Relaxed point defects in CdSiN2 (Pna21)

Each is one defect in a periodic cell, named by the atoms that it adds and removes. Nearby atoms may have rearranged, and its site needn't be the most stable one. Unless it was free, the lattice is the bulk crystal's, which may come from another functional.

C in place of one N atom (CCd16N31Si16, charge +3), loosely relaxed in r2SCAN+rVV10:
64
Lattice="-5.3638 -6.7024 5.2388 5.3638 -6.7024 5.2388 -5.3638 6.7024 5.2388" pbc="T T T"
N -1.25 -0.268 1.858
N 0.703 -2.296 2.243
Si -0.011 -0.932 2.9
N -2.901 -2.829 4.337
N -0.153 -0.621 4.521
N -3.372 -5.569 4.849
N 1.996 -5.548 4.834
N -3.348 1.107 4.823
N -0.697 -4.511 4.852
Si -5.065 -5.804 5.045
Si 0.327 -5.878 5.234
Si 3.014 -4.183 5.226
Cd -2.315 -0.83 5.226
Si -5.039 0.834 5.239
Si -2.345 2.486 5.23
Cd -4.955 4.186 5.202
Si -2.351 -4.22 5.267
Cd 0.443 -2.645 5.32
Cd -5.024 -2.479 5.267
C -5.481 -6.321 6.822
N 0.194 -6.18 6.947
N 2.931 -3.888 6.943
N -5.166 0.537 6.946
N -2.489 2.783 6.932
N -2.534 -3.931 6.969
N 0.634 -8.896 7.426
N -1.997 -1.168 7.431
N -2.042 -7.845 7.454
N -4.678 -2.191 7.455
N 0.681 -2.244 7.49
N -7.357 -1.168 7.452
Si -0.325 -0.866 7.835
Cd -3.099 0.801 7.83
Si -2.976 -9.267 7.871
Si -0.376 -7.518 7.871
Cd -3.105 -5.884 7.855
Cd 2.169 -5.764 7.854
Cd -0.44 -4.19 7.859
Cd -5.79 -4.044 7.925
Si -3.016 -2.516 7.857
Si -5.696 -0.826 7.861
Cd -5.759 2.47 7.873
Si 2.059 -9.57 7.954
N -0.225 -0.546 9.535
N -2.879 -9.515 9.577
N -0.212 -7.235 9.565
N -8.223 -2.841 9.566
N -2.888 -2.81 9.575
N -5.57 -0.543 9.569
N -0.678 -11.132 10.012
N -3.342 -5.563 10.088
N -6.025 -4.541 10.082
N -0.663 -4.48 10.094
Cd -2.35 -0.819 10.345
Cd -4.985 -2.522 10.43
Cd -2.284 -7.545 10.467
Si -4.992 -5.867 10.546
Si -2.336 -4.188 10.455
Cd -7.644 -0.859 10.456
N -5.12 -6.163 12.236
N -2.458 -3.869 12.181
Cd -5.856 -4.236 13.03
Si -3.008 -9.227 13.102
Cd -3.037 -5.957 13.082

C in place of one N atom (CCd16N31Si16, charge +2, atomic moments summing to 0.6 μB), loosely relaxed in r2SCAN+rVV10:
64
Lattice="-5.3638 -6.7024 5.2388 5.3638 -6.7024 5.2388 -5.3638 6.7024 5.2388" pbc="T T T"
N -1.315 -0.273 1.879
N 0.7 -2.302 2.246
Si -0.054 -0.922 2.846
N -2.901 -2.826 4.334
N -0.142 -0.631 4.492
N 1.999 -5.553 4.831
N -3.355 1.117 4.827
N -3.367 -5.561 4.854
N -0.691 -4.512 4.852
Si -5.063 -5.825 5.104
Si 0.335 -5.879 5.24
Si 3.017 -4.186 5.226
Cd -2.301 -0.82 5.212
Si -5.036 0.833 5.243
Si -2.346 2.492 5.228
Cd -4.961 4.202 5.214
Si -2.345 -4.216 5.27
Cd 0.446 -2.634 5.309
Cd -5.031 -2.497 5.273
C -5.458 -6.222 6.882
N 2.915 -3.876 6.934
N -5.169 0.53 6.949
N -2.489 2.788 6.933
N 0.205 -6.177 6.954
N -2.512 -3.917 6.97
N 0.633 -8.895 7.42
N -2.002 -1.162 7.425
N -2.039 -7.84 7.458
N -4.686 -2.2 7.468
N 0.677 -2.24 7.486
N -7.367 -1.157 7.456
Cd -3.138 -5.877 7.84
Cd 2.228 -5.802 7.848
Si -0.329 -0.864 7.838
Cd -3.096 0.801 7.837
Si -2.981 -9.26 7.869
Si -0.372 -7.514 7.872
Cd -0.42 -4.195 7.864
Cd -5.763 -4.129 7.868
Si -3.016 -2.513 7.856
Si -5.702 -0.834 7.864
Cd -5.758 2.47 7.87
Si 2.061 -9.564 7.95
N -0.205 -0.542 9.527
N -2.873 -9.514 9.573
N -0.207 -7.24 9.57
N -8.23 -2.833 9.569
N -2.884 -2.805 9.574
N -5.572 -0.542 9.573
N -0.679 -11.149 9.997
N -3.346 -5.56 10.085
N -6.031 -4.54 10.082
N -0.664 -4.482 10.099
Cd -4.994 -2.536 10.408
Cd -2.313 -0.832 10.395
Cd -2.29 -7.541 10.465
Si -5.001 -5.875 10.527
Si -2.338 -4.189 10.45
Cd -7.65 -0.852 10.46
N -5.125 -6.171 12.219
N -2.462 -3.87 12.178
Cd -5.855 -4.248 13.032
Si -3.008 -9.231 13.1
Cd -3.058 -5.953 13.095

C in place of one N atom (CCd16N31Si16, charge +1, atomic moments summing to 1.3 μB), relaxed in r2SCAN+rVV10:
64
Lattice="-5.3638 -6.7024 5.2388 5.3638 -6.7024 5.2388 -5.3638 6.7024 5.2388" pbc="T T T"
N 0.674 -2.207 2.212
N -2.009 -1.14 2.221
Si -0.334 -0.838 2.617
N -2.88 -2.817 4.334
N -0.195 -0.531 4.324
N -3.347 -5.558 4.849
N 2.016 -5.571 4.836
N -0.659 -4.489 4.828
N -3.343 1.134 4.838
Si -5.019 -5.868 5.238
Si 0.342 -5.855 5.24
Si -2.33 -4.194 5.231
Si 3.014 -4.186 5.228
Cd -4.979 -2.546 5.164
Cd 0.403 -2.511 5.214
Cd -2.271 -0.832 5.21
Si -5.019 0.831 5.222
Si -2.347 2.517 5.236
Cd -4.967 4.181 5.218
N -5.161 -6.168 6.945
N 0.209 -6.174 6.944
N -2.437 -3.909 6.946
N 2.883 -3.871 6.944
N -5.177 0.533 6.935
N -2.492 2.809 6.945
N 0.674 -8.919 7.45
N -1.996 -1.132 7.45
N -2.009 -7.847 7.458
C -4.689 -2.183 7.494
N 0.65 -2.224 7.453
N -7.461 -1.093 7.458
Si -0.334 -7.547 7.849
Cd -3.079 -5.879 7.842
Cd 2.285 -5.878 7.836
Cd -5.8 -4.227 7.843
Cd -0.361 -4.204 7.849
Cd -3.085 0.826 7.835
Cd -5.756 2.541 7.839
Si -3.017 -9.219 7.854
Si 2.349 -9.215 7.857
Si -2.908 -2.539 7.871
Si -5.823 -0.762 7.864
Si -0.323 -0.829 7.853
N -2.878 -9.519 9.563
N -0.193 -7.252 9.567
N -8.244 -2.816 9.562
N -2.84 -2.816 9.578
N -5.601 -0.515 9.564
N -0.187 -0.533 9.563
N -0.67 -11.199 10.074
N -3.35 -5.557 10.075
N -6.025 -4.478 10.072
N -0.661 -4.5 10.084
Cd -2.294 -7.531 10.443
Cd -4.949 -2.508 10.445
Si -5.022 -5.863 10.47
Si -2.333 -4.203 10.49
Cd -7.678 -0.838 10.475
Cd -2.264 -0.824 10.466
N -5.174 -6.16 12.176
N -2.472 -3.885 12.192
Si -3.044 -9.205 13.099
Cd -3.124 -5.826 13.088
Cd -5.776 -4.179 13.06

C in place of one N atom (CCd16N31Si16, atomic moments summing to 0.6 μB), loosely relaxed in r2SCAN+rVV10:
64
Lattice="-5.3638 -6.7024 5.2388 5.3638 -6.7024 5.2388 -5.3638 6.7024 5.2388" pbc="T T T"
N 0.668 -2.201 2.214
N -2.016 -1.138 2.224
Si -0.34 -0.831 2.618
N -2.893 -2.812 4.336
N -0.199 -0.527 4.327
N 2 -5.567 4.833
N -0.662 -4.477 4.83
N -3.351 1.139 4.84
N -3.357 -5.543 4.856
Si -5.033 -5.861 5.235
Si 0.328 -5.854 5.248
Si -2.332 -4.18 5.244
Si 3.001 -4.189 5.228
Cd -4.994 -2.56 5.223
Cd 0.399 -2.508 5.223
Cd -2.284 -0.831 5.216
Si -5.027 0.834 5.235
Si -2.349 2.519 5.233
Cd -4.967 4.182 5.216
N -5.174 -6.166 6.943
N 2.855 -3.879 6.935
N -5.18 0.556 6.946
N -2.498 2.818 6.942
N 0.205 -6.165 6.956
N -2.409 -3.889 6.955
N 0.667 -8.911 7.442
N -2.016 -7.836 7.466
C -4.706 -2.218 7.494
N 0.666 -2.202 7.455
N -7.431 -1.094 7.467
N -1.983 -1.123 7.452
Cd -3.085 -5.851 7.832
Cd 2.29 -5.865 7.839
Cd -5.771 -4.178 7.812
Cd -0.359 -4.183 7.85
Cd -3.089 0.823 7.834
Cd -5.76 2.54 7.84
Si -3.023 -9.211 7.855
Si 2.339 -9.212 7.859
Si -0.337 -7.54 7.857
Si -2.94 -2.517 7.867
Si -5.764 -0.779 7.875
Si -0.318 -0.821 7.853
N -2.888 -9.514 9.563
N -0.191 -7.253 9.574
N -8.247 -2.814 9.56
N -2.844 -2.806 9.581
N -5.618 -0.506 9.586
N -0.185 -0.535 9.565
N -0.696 -11.213 10.05
N -3.351 -5.552 10.071
N -6.035 -4.483 10.072
N -0.667 -4.496 10.078
Cd -4.961 -2.504 10.421
Cd -2.288 -7.529 10.456
Si -5.026 -5.855 10.471
Si -2.337 -4.192 10.485
Cd -7.679 -0.828 10.472
Cd -2.272 -0.814 10.463
N -5.162 -6.151 12.179
N -2.48 -3.881 12.191
Si -3.028 -9.204 13.091
Cd -3.105 -5.836 13.095
Cd -5.777 -4.171 13.059

C in place of one N atom (CCd40N79Si40, charge -1), relaxed in r2SCAN+rVV10:
160
Lattice="0 13.4048 0 5.3638 6.7024 -10.4776 -10.7276 6.7024 -5.2388" pbc="T T T"
N -5.17 13.933 -14.016
N -2.384 16.202 -14.008
N -5.208 20.678 -14.009
N -2.485 22.913 -14.007
N -2.013 12.265 -13.501
C -4.719 17.851 -13.513
N -1.97 18.966 -13.501
N -4.693 24.598 -13.499
Si -3.016 10.887 -13.103
Si -5.699 12.57 -13.104
Si -0.334 12.562 -13.105
Cd -3.09 14.259 -13.128
Cd -5.749 15.949 -13.129
Cd -0.357 15.916 -13.107
Si -2.992 17.575 -13.111
Si -5.734 19.27 -13.106
Si -0.312 19.275 -13.103
Cd -3.108 20.897 -13.133
Cd -5.77 22.637 -13.113
Cd -0.406 22.618 -13.118
N -2.88 10.591 -11.391
N 2.476 10.588 -11.401
N -5.561 12.868 -11.392
N -0.192 12.86 -11.394
N -2.811 17.294 -11.381
N 2.483 17.296 -11.395
N -5.612 19.612 -11.382
N -0.185 19.57 -11.391
N -0.674 8.909 -10.882
N -3.348 14.547 -10.88
N 2.022 14.539 -10.881
N -6.047 15.599 -10.854
N -0.65 15.602 -10.874
N -3.361 21.249 -10.887
N 2.009 21.244 -10.887
N -6.037 22.344 -10.871
Cd -4.948 17.59 -10.599
Si -2.352 9.214 -10.486
Si 3.017 9.216 -10.489
Cd -4.961 10.892 -10.497
Cd 0.405 10.876 -10.495
Cd -7.644 12.579 -10.501
Cd -2.281 12.58 -10.506
Cd 3.101 12.557 -10.485
Si -5.03 14.243 -10.478
Si 0.347 14.229 -10.48
Si -7.713 15.914 -10.479
Si -2.327 15.916 -10.479
Si 3.016 15.924 -10.485
Cd 0.395 17.583 -10.507
Cd -7.657 19.273 -10.502
Cd -2.282 19.283 -10.515
Cd 3.085 19.282 -10.503
Si 0.337 20.941 -10.482
Si -5.042 20.957 -10.481
Si -7.717 22.631 -10.483
N 0.202 7.237 -8.772
N -7.85 9.518 -8.775
N -2.486 9.516 -8.774
N 2.848 9.52 -8.786
N -5.156 13.933 -8.766
N 0.193 13.933 -8.772
N -7.858 16.214 -8.767
N -2.471 16.213 -8.767
N 2.873 16.229 -8.777
N -5.165 20.647 -8.769
N 3.349 5.566 -8.263
N -4.698 11.191 -8.258
N 0.647 11.184 -8.255
N -7.375 12.267 -8.266
N -2.021 12.264 -8.263
N -4.693 17.893 -8.298
N 0.665 17.898 -8.267
N -7.379 18.966 -8.26
N -2.014 18.967 -8.268
N 3.287 12.304 -8.247
Cd -3.084 7.53 -7.889
Cd 2.296 7.546 -7.883
Cd -5.769 9.223 -7.885
Cd -0.399 9.216 -7.885
Si -8.378 10.889 -7.861
Si -3.021 10.887 -7.863
Si 2.333 10.893 -7.866
Si -5.7 12.567 -7.856
Si -0.344 12.565 -7.861
Cd -8.449 14.23 -7.871
Cd -3.081 14.235 -7.884
Cd 2.272 14.256 -7.874
Cd -5.762 15.932 -7.904
Cd -0.394 15.924 -7.884
Si -8.382 17.591 -7.861
Si -3.023 17.591 -7.877
Si 2.342 17.599 -7.867
Si -5.696 19.262 -7.876
Si -0.339 19.271 -7.867
Cd -8.443 20.942 -7.876
N -5.557 6.153 -6.161
N -0.205 6.165 -6.157
N -8.223 10.575 -6.165
N -2.885 10.586 -6.152
N 2.471 10.581 -6.153
N -0.206 12.872 -6.151
N -8.246 17.289 -6.15
N -2.891 17.288 -6.163
N 2.473 17.299 -6.156
N -5.571 12.864 -6.145
N -6.016 8.896 -5.664
N -3.352 14.542 -5.65
N -6.038 15.61 -5.651
N -8.713 7.842 -5.638
N -3.341 7.834 -5.649
N 2.009 7.836 -5.646
N -0.669 8.912 -5.648
N -8.723 14.541 -5.637
N 2.005 14.555 -5.639
N -0.672 15.618 -5.647
Cd 0.396 4.183 -5.259
Cd -2.284 5.863 -5.269
Si -5.017 7.525 -5.252
Cd -4.976 10.875 -5.257
Cd 0.398 10.882 -5.263
Cd -2.289 12.573 -5.262
Si -2.349 15.919 -5.251
Cd -10.328 17.585 -5.256
Cd -4.971 17.576 -5.266
Cd -7.646 19.278 -5.261
Si -10.397 7.54 -5.246
Si 0.334 7.536 -5.249
Si -7.689 9.212 -5.242
Si -2.344 9.213 -5.246
Cd -10.312 10.891 -5.209
Cd -7.67 12.555 -5.241
Si -10.408 14.246 -5.243
Si -5.029 14.239 -5.246
Si 0.333 14.244 -5.241
Si -7.714 15.914 -5.242
N -5.145 7.221 -3.541
N 0.199 7.238 -3.542
N -2.476 9.513 -3.536
N -5.141 13.948 -3.534
N 0.203 13.942 -3.532
N -2.479 16.22 -3.543
N -4.699 4.48 -3.03
N 0.673 4.497 -3.026
N -2.013 5.556 -3.036
N -4.673 11.198 -3.03
N 0.671 11.193 -3.027
N -2.003 12.265 -3.029
Cd -0.394 2.531 -2.636
Si -3.02 4.183 -2.631
Si -0.338 5.869 -2.626
Cd -3.068 7.524 -2.637
Cd -0.391 9.219 -2.644
Si -3.006 10.89 -2.627
Si -0.329 12.568 -2.625
Cd -3.065 14.24 -2.639
N -0.214 6.186 -0.931
N -0.191 12.859 -0.916
N -0.686 2.188 -0.433
N -0.673 8.928 -0.415
